Relaxed crystal structures

MgNb2O4 (Pmma), relaxed in r2SCAN:
{"group": "Pmma", "cell": {"a": 10.599, "b": 2.936, "c": 4.99}, "sites": [["Mg", "2a", 0, 0, 0], ["Nb", "2e", 0.25, 0, 0.3426], ["Nb", "2f", 0.25, 0.5, 0.8345], ["O", "4i", 0.1286, 0, 0.6817], ["O", "4j", 0.1219, 0.5, 0.1601]]}

MgNb2O4 (Imm2), relaxed in r2SCAN:
{"group": "Imm2", "cell": {"a": 2.93, "b": 21.202, "c": 5.012}, "sites": [["Mg", "4d", 0, 0.125, 0], ["Nb", "2a", 0, 0, 0.3422], ["Nb", "2b", 0, 0.5, 0.3341], ["Nb", "4d", 0, 0.2464, 0.6463], ["O", "4d", 0, 0.0607, 0.6811], ["O", "4d", 0, 0.436, 0.6598], ["O", "4d", 0, 0.1913, 0.2976], ["O", "4d", 0, 0.3151, 0.3339]]}

MgNb2O4 (Cm), relaxed in r2SCAN:
{"group": "Cm", "cell": {"a": 10.867, "b": 2.928, "c": 4.981, "beta": 97.9}, "sites": [["Mg", "2a", 0.24, 0, 0.747], ["Nb", "2a", -0.0067, 0, 0.3349], ["Nb", "2a", 0.4967, 0, 0.837], ["O", "2a", 0.1143, 0, 0.03], ["O", "2a", 0.623, 0, 0.5513], ["O", "2a", 0.8677, 0, 0.9483], ["O", "2a", 0.376, 0, 0.4769]]}

MgNb2O4 (C2/m), relaxed in r2SCAN:
{"group": "C2/m", "cell": {"a": 11.114, "b": 2.871, "c": 5.159, "beta": 105.37}, "sites": [["Mg", "2a", 0, 0, 0], ["Nb", "4i", 0.238, 0, 0.7741], ["O", "4i", 0.1494, 0, 0.3567], ["O", "4i", 0.6059, 0, 0.8693]]}

MgNb2O4 (Imm2), relaxed in r2SCAN:
{"group": "Imm2", "cell": {"a": 2.92, "b": 10.849, "c": 5.017}, "sites": [["Mg", "2a", 0, 0, 0], ["Nb", "4d", 0, 0.2431, 0.3541], ["O", "4d", 0, 0.1344, 0.7042], ["O", "4d", 0, 0.3761, 0.6652]]}
